Relaxed structures from a DFT study of B at the Σ5 (210)[001] symmetric tilt grain boundary in bcc Mo

They can include metastable forms and reference structures, such as a clean host or a free molecule. Learned potentials proposed many of the starting structures, and made any amorphous part.

A periodic cell (1 B and 145 Mo atoms), relaxed in r2SCAN with the first 21 atoms held:
146
Lattice="12.6031 0 0 0 7.0453 0 0 0 26.1918" pbc="T T T"
Mo 9.452 1.679 0
Mo 4.401 1.765 0.131
Mo 6.965 1.769 0.29
Mo 2.405 4.184 1.033
Mo 5.536 4.225 1.046
Mo 8.645 4.182 1.039
Mo 11.814 4.15 1.012
Mo 0.781 6.439 1.406
Mo 10.29 6.401 1.434
Mo 7.126 6.347 1.508
Mo 3.927 6.376 1.476
Mo 11.779 6.347 24.684
Mo 2.375 6.376 24.716
Mo 5.52 6.439 24.786
Mo 8.614 6.401 24.758
Mo 0.765 4.225 25.146
Mo 3.897 4.184 25.158
Mo 7.091 4.15 25.18
Mo 10.26 4.182 25.152
Mo 11.94 1.769 25.902
Mo 1.901 1.765 26.061
Mo 11.797 1.411 2.294
Mo 2.409 1.401 2.371
Mo 5.52 1.38 2.49
Mo 8.65 1.384 2.467
Mo 0.79 3.514 3.035
Mo 3.957 3.526 3.069
Mo 7.081 3.516 3.093
Mo 10.226 3.519 3.067
Mo 11.805 5.648 3.69
Mo 2.348 5.652 3.707
Mo 5.51 5.641 3.751
Mo 8.664 5.637 3.756
Mo 0.766 0.681 4.42
Mo 3.92 0.679 4.448
Mo 7.085 0.674 4.476
Mo 10.238 0.663 4.451
Mo 2.334 2.817 5.146
Mo 5.496 2.819 5.202
Mo 8.651 2.802 5.205
Mo 11.789 2.809 5.155
Mo 0.757 4.913 5.828
Mo 3.911 4.922 5.846
Mo 7.071 4.915 5.877
Mo 10.218 4.908 5.882
Mo 2.332 7.034 6.531
Mo 5.483 7.022 6.584
Mo 8.652 7.008 6.619
Mo 11.777 7.009 6.555
Mo 10.202 2.036 7.284
Mo 0.737 2.082 7.261
Mo 3.893 2.086 7.267
Mo 7.058 2.074 7.291
Mo 2.304 4.193 7.938
Mo 5.454 4.194 7.979
Mo 8.612 4.182 7.994
Mo 11.758 4.171 7.975
Mo 0.767 6.34 8.615
Mo 3.887 6.332 8.671
Mo 7.032 6.318 8.699
Mo 10.247 6.274 8.847
Mo 11.768 1.296 9.447
Mo 2.303 1.389 9.372
Mo 5.441 1.356 9.414
Mo 8.607 1.32 9.458
Mo 10.158 3.44 9.994
Mo 3.829 3.496 10.042
Mo 6.989 3.466 10.049
Mo 0.67 3.563 10.042
B 12.276 5.86 10.48
Mo 2.225 5.643 10.687
Mo 5.315 5.621 10.777
Mo 8.399 5.597 10.806
Mo 0.721 0.667 11.601
Mo 6.998 0.623 11.722
Mo 3.888 0.656 11.656
Mo 10.013 0.701 11.793
Mo 2.278 2.816 12.043
Mo 10.785 5.262 12.011
Mo 11.778 2.741 12.073
Mo 5.445 2.867 12.064
Mo 8.657 2.934 12.076
Mo 0.581 5.211 12.781
Mo 3.217 5.254 13.077
Mo 5.834 5.271 13.246
Mo 8.53 5.37 13.431
Mo 0.835 2.901 14.112
Mo 3.992 2.863 14.13
Mo 7.119 2.89 14.131
Mo 10.278 3.002 14.107
Mo 11.861 0.647 14.452
Mo 2.389 0.654 14.526
Mo 5.537 0.709 14.568
Mo 8.71 0.8 14.565
Mo 0.921 5.662 15.344
Mo 10.347 5.715 15.311
Mo 4.042 5.675 15.476
Mo 7.141 5.711 15.55
Mo 2.434 3.535 16.131
Mo 11.873 3.55 16.111
Mo 8.71 3.591 16.141
Mo 5.571 3.545 16.164
Mo 0.837 1.393 16.741
Mo 10.292 1.429 16.749
Mo 3.981 1.408 16.806
Mo 7.133 1.439 16.819
Mo 11.859 6.376 17.44
Mo 2.403 6.369 17.497
Mo 5.556 6.379 17.541
Mo 8.724 6.399 17.502
Mo 0.832 4.242 18.185
Mo 3.985 4.241 18.244
Mo 10.287 4.265 18.19
Mo 7.136 4.248 18.268
Mo 2.397 2.128 18.908
Mo 5.549 2.131 18.942
Mo 8.699 2.14 18.921
Mo 11.845 2.129 18.884
Mo 0.815 0.022 19.585
Mo 3.971 0.021 19.642
Mo 10.271 0.029 19.601
Mo 7.12 0.027 19.66
Mo 2.388 4.96 20.332
Mo 8.692 4.966 20.34
Mo 11.839 4.966 20.304
Mo 5.54 4.956 20.368
Mo 0.804 2.855 20.979
Mo 3.957 2.851 21.039
Mo 10.258 2.859 20.996
Mo 7.107 2.852 21.064
Mo 2.381 0.711 21.735
Mo 11.825 0.711 21.711
Mo 5.529 0.71 21.779
Mo 8.669 0.712 21.752
Mo 0.797 5.67 22.436
Mo 3.95 5.677 22.485
Mo 7.098 5.683 22.515
Mo 10.248 5.672 22.456
Mo 2.344 3.548 23.113
Mo 8.681 3.546 23.133
Mo 11.829 3.543 23.089
Mo 5.508 3.539 23.154
Mo 0.782 1.399 23.7
Mo 10.256 1.408 23.728
Mo 3.886 1.417 23.815
Mo 7.101 1.431 23.908

A periodic cell (146 Mo atoms), relaxed in r2SCAN with the first 21 atoms held:
146
Lattice="12.6031 0 0 0 7.0453 0 0 0 26.1918" pbc="T T T"
Mo 9.452 1.679 0
Mo 4.401 1.765 0.131
Mo 6.965 1.769 0.29
Mo 2.405 4.184 1.033
Mo 5.536 4.225 1.046
Mo 8.645 4.182 1.039
Mo 11.814 4.15 1.012
Mo 0.781 6.439 1.406
Mo 10.29 6.401 1.434
Mo 7.126 6.347 1.508
Mo 3.927 6.376 1.476
Mo 11.779 6.347 24.684
Mo 2.375 6.376 24.716
Mo 5.52 6.439 24.786
Mo 8.614 6.401 24.758
Mo 0.765 4.225 25.146
Mo 3.897 4.184 25.158
Mo 7.091 4.15 25.18
Mo 10.26 4.182 25.152
Mo 11.94 1.769 25.902
Mo 1.901 1.765 26.061
Mo 11.82 1.42 2.276
Mo 2.428 1.409 2.371
Mo 5.53 1.387 2.484
Mo 8.661 1.394 2.452
Mo 0.814 3.528 3.03
Mo 10.242 3.526 3.041
Mo 3.975 3.537 3.073
Mo 7.094 3.528 3.089
Mo 2.379 5.667 3.703
Mo 5.527 5.657 3.745
Mo 8.681 5.655 3.72
Mo 11.836 5.667 3.662
Mo 0.802 0.695 4.406
Mo 10.265 0.69 4.421
Mo 3.947 0.699 4.452
Mo 7.103 0.696 4.465
Mo 2.376 2.834 5.145
Mo 11.83 2.831 5.109
Mo 5.523 2.838 5.199
Mo 8.676 2.833 5.166
Mo 0.804 4.936 5.816
Mo 10.255 4.936 5.82
Mo 3.949 4.944 5.852
Mo 7.099 4.944 5.86
Mo 2.375 0.003 6.544
Mo 11.832 0 6.509
Mo 5.519 0.003 6.589
Mo 8.676 0.002 6.552
Mo 0.799 2.106 7.24
Mo 10.252 2.104 7.242
Mo 3.944 2.114 7.277
Mo 7.096 2.113 7.281
Mo 2.373 4.216 7.942
Mo 8.675 4.215 7.94
Mo 11.828 4.21 7.897
Mo 5.522 4.218 7.989
Mo 0.8 6.351 8.638
Mo 10.247 6.352 8.637
Mo 3.948 6.354 8.685
Mo 7.087 6.359 8.682
Mo 2.369 1.385 9.386
Mo 5.516 1.381 9.438
Mo 8.669 1.392 9.384
Mo 11.823 1.392 9.352
Mo 0.771 3.514 10.018
Mo 10.258 3.518 10.014
Mo 3.931 3.522 10.062
Mo 7.106 3.523 10.061
Mo 11.82 5.661 10.609
Mo 2.325 5.643 10.702
Mo 8.696 5.652 10.662
Mo 5.525 5.628 10.828
Mo 0.82 0.681 11.614
Mo 10.223 0.693 11.602
Mo 3.966 0.616 11.682
Mo 7.056 0.639 11.675
Mo 11.814 2.824 12.052
Mo 2.334 2.873 12.057
Mo 5.525 2.904 12.085
Mo 8.701 2.864 12.062
Mo 10.436 5.275 12.836
Mo 0.408 5.296 12.925
Mo 7.947 5.351 13.12
Mo 2.895 5.309 13.196
Mo 5.446 5.281 13.394
Mo 3.964 2.834 14.138
Mo 0.825 2.878 14.122
Mo 7.07 2.855 14.139
Mo 10.229 2.889 14.116
Mo 11.811 0.605 14.502
Mo 8.709 0.653 14.54
Mo 2.34 0.672 14.552
Mo 5.537 0.702 14.603
Mo 0.845 5.641 15.446
Mo 10.219 5.628 15.394
Mo 3.954 5.662 15.572
Mo 7.083 5.654 15.558
Mo 11.824 3.524 16.123
Mo 2.389 3.517 16.154
Mo 5.512 3.519 16.188
Mo 8.652 3.516 16.151
Mo 0.787 1.387 16.78
Mo 3.942 1.393 16.831
Mo 7.095 1.389 16.83
Mo 10.244 1.38 16.772
Mo 2.358 6.355 17.531
Mo 8.676 6.353 17.531
Mo 11.816 6.354 17.498
Mo 5.52 6.351 17.564
Mo 0.789 4.216 18.222
Mo 10.241 4.216 18.217
Mo 3.944 4.213 18.281
Mo 7.094 4.212 18.282
Mo 2.362 2.108 18.929
Mo 8.663 2.108 18.933
Mo 11.81 2.113 18.906
Mo 5.516 2.104 18.961
Mo 0.782 0.002 19.616
Mo 10.233 0 19.616
Mo 3.939 0.001 19.666
Mo 7.092 0.001 19.678
Mo 11.809 4.943 20.327
Mo 2.36 4.942 20.351
Mo 5.515 4.936 20.382
Mo 8.663 4.937 20.36
Mo 0.778 2.836 21.001
Mo 10.23 2.834 21.013
Mo 3.932 2.832 21.059
Mo 7.083 2.831 21.079
Mo 2.361 0.695 21.749
Mo 11.805 0.696 21.723
Mo 5.51 0.693 21.789
Mo 8.649 0.694 21.763
Mo 0.779 5.655 22.45
Mo 3.933 5.662 22.498
Mo 7.081 5.669 22.526
Mo 10.229 5.658 22.464
Mo 2.333 3.533 23.125
Mo 8.67 3.53 23.144
Mo 11.817 3.529 23.101
Mo 5.498 3.525 23.164
Mo 0.771 1.386 23.71
Mo 10.245 1.395 23.738
Mo 3.876 1.406 23.824
Mo 7.089 1.421 23.915

A slab (1 B and 146 Mo atoms), relaxed in r2SCAN with the first 21 atoms held:
147
Lattice="12.6031 0 0 0 7.0453 0 0 0 38.36" pbc="T T F"
Mo 2.376 6.385 17.696
Mo 5.518 6.445 17.735
Mo 8.611 6.407 17.716
Mo 11.773 6.369 17.674
Mo 0.765 4.234 18.107
Mo 3.894 4.19 18.112
Mo 7.087 4.167 18.13
Mo 10.257 4.192 18.113
Mo 11.947 1.785 18.876
Mo 1.913 1.766 19.008
Mo 9.458 1.677 19.153
Mo 4.397 1.759 19.28
Mo 6.964 1.787 19.431
Mo 2.398 4.194 20.187
Mo 5.528 4.236 20.19
Mo 8.638 4.195 20.188
Mo 11.805 4.174 20.171
Mo 0.776 6.447 20.563
Mo 3.915 6.391 20.597
Mo 7.118 6.372 20.633
Mo 10.282 6.41 20.575
Mo 5.481 4.863 6.501
Mo 8.651 4.861 6.497
Mo 0.768 2.692 7.139
Mo 3.972 2.865 7.113
Mo 7.067 2.869 7.06
Mo 10.162 2.867 7.109
Mo 2.329 0.792 7.703
Mo 5.486 0.786 7.721
Mo 8.65 0.785 7.717
Mo 11.809 0.793 7.7
Mo 7.067 5.638 8.32
Mo 3.933 5.657 8.335
Mo 10.203 5.658 8.33
Mo 0.767 5.749 8.42
Mo 2.341 3.552 9.048
Mo 11.796 3.554 9.044
Mo 5.494 3.53 9.12
Mo 8.642 3.529 9.116
Mo 0.768 1.427 9.794
Mo 3.904 1.416 9.778
Mo 7.067 1.398 9.782
Mo 10.232 1.416 9.771
Mo 2.331 6.349 10.46
Mo 5.479 6.349 10.503
Mo 8.656 6.349 10.497
Mo 11.806 6.35 10.455
Mo 0.767 4.24 11.177
Mo 3.912 4.248 11.189
Mo 7.067 4.25 11.216
Mo 10.224 4.249 11.18
Mo 2.347 2.128 11.891
Mo 5.497 2.128 11.915
Mo 8.637 2.127 11.91
Mo 11.792 2.127 11.886
Mo 0.77 0.017 12.575
Mo 3.926 0.021 12.603
Mo 7.066 0.026 12.628
Mo 10.208 0.02 12.59
Mo 2.347 4.963 13.306
Mo 5.496 4.954 13.329
Mo 8.637 4.955 13.322
Mo 11.793 4.964 13.296
Mo 7.067 2.85 14.027
Mo 0.768 2.857 13.96
Mo 3.921 2.855 13.999
Mo 10.214 2.856 13.978
Mo 2.351 0.713 14.714
Mo 5.496 0.711 14.736
Mo 8.633 0.708 14.724
Mo 11.792 0.712 14.699
Mo 0.769 5.675 15.411
Mo 3.923 5.681 15.441
Mo 10.214 5.675 15.427
Mo 7.066 5.685 15.47
Mo 5.486 3.545 16.111
Mo 8.659 3.546 16.103
Mo 2.324 3.555 16.086
Mo 11.808 3.55 16.071
Mo 0.764 1.406 16.666
Mo 10.239 1.411 16.7
Mo 3.874 1.421 16.77
Mo 7.082 1.432 16.865
Mo 11.808 1.436 21.443
Mo 2.418 1.425 21.524
Mo 5.527 1.41 21.63
Mo 8.655 1.416 21.606
Mo 0.802 3.545 22.181
Mo 3.968 3.559 22.215
Mo 7.087 3.552 22.228
Mo 10.233 3.553 22.196
Mo 11.829 5.688 22.837
Mo 2.369 5.685 22.855
Mo 5.522 5.681 22.886
Mo 8.679 5.679 22.874
Mo 0.795 0.714 23.564
Mo 3.94 0.716 23.584
Mo 7.101 0.719 23.606
Mo 10.262 0.712 23.569
Mo 2.368 2.859 24.298
Mo 5.522 2.866 24.335
Mo 8.679 2.861 24.33
Mo 11.827 2.853 24.277
Mo 0.794 4.952 24.959
Mo 3.942 4.968 24.995
Mo 7.102 4.965 24.995
Mo 10.257 4.96 24.98
Mo 2.364 0.03 25.688
Mo 5.521 0.03 25.724
Mo 8.681 0.023 25.71
Mo 11.83 0.033 25.68
Mo 0.799 2.144 26.388
Mo 3.944 2.13 26.402
Mo 7.1 2.14 26.422
Mo 10.255 2.131 26.397
Mo 11.822 4.243 27.084
Mo 2.371 4.261 27.102
Mo 5.529 4.257 27.126
Mo 8.673 4.257 27.124
Mo 7.095 6.349 27.827
Mo 0.811 6.365 27.765
Mo 3.962 6.359 27.834
Mo 10.226 6.365 27.809
Mo 2.388 1.418 28.518
Mo 5.535 1.435 28.546
Mo 8.656 1.428 28.517
Mo 11.822 1.411 28.538
Mo 0.815 3.522 29.206
Mo 3.953 3.533 29.194
Mo 10.225 3.505 29.223
Mo 7.096 3.575 29.264
Mo 11.82 5.621 29.845
Mo 2.375 5.67 29.971
Mo 5.528 5.691 29.961
Mo 8.68 5.705 29.951
Mo 0.782 0.724 30.641
Mo 3.95 0.834 30.605
Mo 7.115 0.786 30.561
Mo 10.262 0.762 30.671
Mo 5.465 2.883 31.216
Mo 8.697 2.859 31.201
Mo 2.364 2.894 31.254
Mo 11.855 2.922 31.287
Mo 3.887 4.865 31.811
Mo 0.71 5.023 31.846
Mo 10.374 5.027 31.816
B 11.832 6.749 31.89

A slab (1 B and 145 Mo atoms), relaxed in r2SCAN with the first 21 atoms held:
146
Lattice="12.6031 0 0 0 7.0453 0 0 0 38.36" pbc="T T F"
Mo 2.376 6.385 17.696
Mo 5.518 6.445 17.735
Mo 8.611 6.407 17.716
Mo 11.773 6.369 17.674
Mo 0.765 4.234 18.107
Mo 3.894 4.19 18.112
Mo 7.087 4.167 18.13
Mo 10.257 4.192 18.113
Mo 11.947 1.785 18.876
Mo 1.913 1.766 19.008
Mo 9.458 1.677 19.153
Mo 4.397 1.759 19.28
Mo 6.964 1.787 19.431
Mo 2.398 4.194 20.187
Mo 5.528 4.236 20.19
Mo 8.638 4.195 20.188
Mo 11.805 4.174 20.171
Mo 0.776 6.447 20.563
Mo 3.915 6.391 20.597
Mo 7.118 6.372 20.633
Mo 10.282 6.41 20.575
Mo 8.615 4.87 6.497
Mo 0.77 2.712 7.149
Mo 4.036 2.893 7.145
Mo 7.051 2.917 7.078
Mo 10.147 2.873 7.107
B 5.482 4.584 7.08
Mo 2.318 0.781 7.734
Mo 5.482 0.785 7.737
Mo 8.655 0.804 7.721
Mo 11.8 0.779 7.705
Mo 7.064 5.641 8.32
Mo 3.953 5.655 8.329
Mo 10.196 5.651 8.307
Mo 0.761 5.742 8.409
Mo 2.353 3.557 9.028
Mo 11.799 3.552 9.036
Mo 8.635 3.54 9.108
Mo 5.495 3.514 9.167
Mo 0.772 1.419 9.794
Mo 3.899 1.401 9.783
Mo 7.065 1.396 9.773
Mo 10.23 1.412 9.765
Mo 2.329 6.347 10.464
Mo 5.478 6.345 10.501
Mo 8.654 6.349 10.493
Mo 11.805 6.352 10.458
Mo 0.769 4.238 11.168
Mo 3.903 4.249 11.192
Mo 10.226 4.249 11.178
Mo 7.071 4.256 11.223
Mo 2.345 2.127 11.892
Mo 5.495 2.125 11.916
Mo 8.638 2.128 11.906
Mo 11.791 2.131 11.884
Mo 0.767 0.015 12.578
Mo 3.923 0.018 12.603
Mo 7.066 0.029 12.627
Mo 10.21 0.022 12.591
Mo 2.345 4.964 13.305
Mo 5.496 4.953 13.331
Mo 8.639 4.956 13.318
Mo 11.791 4.963 13.294
Mo 7.067 2.849 14.029
Mo 0.766 2.856 13.959
Mo 3.921 2.853 14.001
Mo 10.215 2.856 13.977
Mo 2.35 0.713 14.714
Mo 5.495 0.71 14.738
Mo 8.632 0.708 14.722
Mo 11.791 0.711 14.698
Mo 0.769 5.675 15.412
Mo 3.922 5.681 15.442
Mo 10.215 5.675 15.429
Mo 7.066 5.687 15.471
Mo 5.486 3.545 16.11
Mo 8.659 3.548 16.099
Mo 2.324 3.554 16.084
Mo 11.808 3.55 16.069
Mo 0.763 1.406 16.666
Mo 10.238 1.412 16.7
Mo 3.874 1.421 16.771
Mo 7.082 1.434 16.867
Mo 11.808 1.436 21.444
Mo 2.417 1.423 21.524
Mo 5.528 1.41 21.633
Mo 8.655 1.415 21.606
Mo 0.802 3.543 22.181
Mo 3.968 3.558 22.212
Mo 7.088 3.55 22.226
Mo 10.234 3.552 22.196
Mo 11.829 5.688 22.835
Mo 2.368 5.683 22.859
Mo 5.521 5.678 22.888
Mo 8.68 5.679 22.877
Mo 0.795 0.712 23.564
Mo 3.939 0.713 23.582
Mo 7.102 0.715 23.604
Mo 10.263 0.711 23.569
Mo 2.37 2.857 24.297
Mo 5.522 2.864 24.341
Mo 8.679 2.86 24.326
Mo 11.828 2.855 24.279
Mo 0.795 4.949 24.959
Mo 3.942 4.965 24.992
Mo 7.101 4.963 24.993
Mo 10.257 4.96 24.981
Mo 2.364 0.03 25.695
Mo 5.521 0.028 25.722
Mo 8.682 0.026 25.714
Mo 11.832 0.03 25.68
Mo 0.796 2.136 26.387
Mo 3.942 2.125 26.401
Mo 7.101 2.134 26.417
Mo 10.257 2.124 26.395
Mo 2.371 4.256 27.1
Mo 5.529 4.256 27.125
Mo 8.672 4.255 27.118
Mo 11.826 4.254 27.092
Mo 0.796 6.349 27.771
Mo 7.101 6.348 27.824
Mo 3.958 6.354 27.829
Mo 10.241 6.352 27.822
Mo 2.376 1.41 28.536
Mo 5.535 1.427 28.535
Mo 8.666 1.426 28.53
Mo 11.822 1.409 28.531
Mo 0.798 3.534 29.182
Mo 3.951 3.529 29.197
Mo 10.248 3.528 29.192
Mo 7.1 3.571 29.246
Mo 2.378 5.658 29.972
Mo 5.527 5.701 29.957
Mo 8.673 5.7 29.953
Mo 11.82 5.656 29.968
Mo 0.797 0.773 30.572
Mo 3.967 0.807 30.61
Mo 7.1 0.769 30.575
Mo 10.231 0.806 30.604
Mo 5.474 2.876 31.192
Mo 8.726 2.875 31.189
Mo 2.351 2.887 31.272
Mo 11.846 2.884 31.269
Mo 3.909 4.895 31.801
Mo 10.29 4.896 31.797
Mo 0.795 4.779 31.854

A slab (1 B and 146 Mo atoms), relaxed in r2SCAN with the first 21 atoms held:
147
Lattice="12.6031 0 0 0 7.0453 0 0 0 38.36" pbc="T T F"
Mo 2.376 6.385 17.696
Mo 5.518 6.445 17.735
Mo 8.611 6.407 17.716
Mo 11.773 6.369 17.674
Mo 0.765 4.234 18.107
Mo 3.894 4.19 18.112
Mo 7.087 4.167 18.13
Mo 10.257 4.192 18.113
Mo 11.947 1.785 18.876
Mo 1.913 1.766 19.008
Mo 9.458 1.677 19.153
Mo 4.397 1.759 19.28
Mo 6.964 1.787 19.431
Mo 2.398 4.194 20.187
Mo 5.528 4.236 20.19
Mo 8.638 4.195 20.188
Mo 11.805 4.174 20.171
Mo 0.776 6.447 20.563
Mo 3.915 6.391 20.597
Mo 7.118 6.372 20.633
Mo 10.282 6.41 20.575
Mo 8.66 4.844 6.476
Mo 5.523 4.886 6.498
Mo 7.092 2.875 7.041
Mo 0.647 2.914 7.137
Mo 3.974 2.862 7.107
Mo 10.217 2.932 7.058
B 11.771 4.605 7.064
Mo 2.354 0.754 7.734
Mo 5.488 0.802 7.688
Mo 8.633 0.784 7.723
Mo 11.808 0.802 7.71
Mo 7.06 5.649 8.318
Mo 0.737 5.686 8.317
Mo 3.913 5.682 8.34
Mo 10.224 5.668 8.328
Mo 2.331 3.567 9.037
Mo 5.49 3.521 9.104
Mo 8.643 3.536 9.11
Mo 11.788 3.513 9.145
Mo 0.781 1.401 9.762
Mo 3.899 1.413 9.767
Mo 7.064 1.404 9.768
Mo 10.218 1.407 9.754
Mo 2.345 6.345 10.48
Mo 5.481 6.348 10.481
Mo 8.64 6.35 10.519
Mo 11.806 6.346 10.467
Mo 3.91 4.247 11.181
Mo 0.777 4.253 11.174
Mo 7.061 4.252 11.209
Mo 10.208 4.259 11.198
Mo 2.345 2.13 11.885
Mo 5.494 2.126 11.907
Mo 8.636 2.13 11.908
Mo 11.792 2.116 11.893
Mo 0.771 0.02 12.576
Mo 3.922 0.022 12.597
Mo 7.062 0.029 12.622
Mo 10.205 0.028 12.591
Mo 8.635 4.949 13.329
Mo 2.348 4.96 13.313
Mo 5.494 4.954 13.324
Mo 11.791 4.96 13.3
Mo 0.767 2.859 13.958
Mo 3.92 2.853 13.993
Mo 7.065 2.851 14.022
Mo 10.213 2.854 13.982
Mo 2.351 0.712 14.71
Mo 5.496 0.71 14.739
Mo 8.631 0.707 14.723
Mo 11.792 0.708 14.702
Mo 0.769 5.674 15.412
Mo 3.922 5.681 15.435
Mo 10.213 5.675 15.426
Mo 7.064 5.684 15.466
Mo 5.485 3.546 16.112
Mo 8.657 3.544 16.107
Mo 11.808 3.549 16.072
Mo 2.324 3.551 16.087
Mo 0.764 1.406 16.666
Mo 10.238 1.41 16.701
Mo 3.874 1.42 16.766
Mo 7.08 1.432 16.859
Mo 11.808 1.436 21.444
Mo 2.418 1.423 21.524
Mo 5.528 1.41 21.632
Mo 8.655 1.415 21.606
Mo 0.802 3.543 22.18
Mo 3.967 3.557 22.212
Mo 7.088 3.55 22.226
Mo 10.234 3.552 22.195
Mo 11.829 5.687 22.835
Mo 2.368 5.683 22.859
Mo 5.521 5.677 22.888
Mo 8.68 5.679 22.877
Mo 0.795 0.712 23.564
Mo 3.939 0.712 23.582
Mo 7.102 0.715 23.604
Mo 10.263 0.71 23.569
Mo 2.369 2.856 24.297
Mo 5.522 2.864 24.341
Mo 8.679 2.86 24.326
Mo 11.828 2.854 24.279
Mo 0.795 4.948 24.959
Mo 3.942 4.964 24.992
Mo 7.101 4.963 24.993
Mo 10.257 4.959 24.982
Mo 2.364 0.029 25.695
Mo 5.521 0.027 25.722
Mo 8.682 0.025 25.715
Mo 11.832 0.029 25.681
Mo 0.796 2.135 26.387
Mo 3.942 2.124 26.401
Mo 7.101 2.132 26.417
Mo 10.257 2.123 26.395
Mo 2.371 4.255 27.1
Mo 5.529 4.255 27.125
Mo 8.672 4.254 27.118
Mo 11.826 4.253 27.092
Mo 0.796 6.348 27.771
Mo 7.101 6.346 27.824
Mo 3.958 6.352 27.829
Mo 10.241 6.351 27.822
Mo 2.376 1.409 28.536
Mo 5.535 1.426 28.535
Mo 8.666 1.425 28.53
Mo 11.822 1.408 28.531
Mo 0.798 3.533 29.183
Mo 3.951 3.528 29.197
Mo 10.248 3.527 29.192
Mo 7.1 3.57 29.246
Mo 2.378 5.657 29.972
Mo 5.527 5.7 29.958
Mo 8.673 5.699 29.953
Mo 11.82 5.655 29.968
Mo 0.797 0.771 30.572
Mo 3.967 0.805 30.61
Mo 7.1 0.768 30.575
Mo 10.231 0.804 30.605
Mo 5.474 2.874 31.192
Mo 8.726 2.873 31.19
Mo 2.351 2.885 31.272
Mo 11.846 2.883 31.27
Mo 3.909 4.893 31.801
Mo 10.29 4.894 31.797
Mo 0.795 4.777 31.854
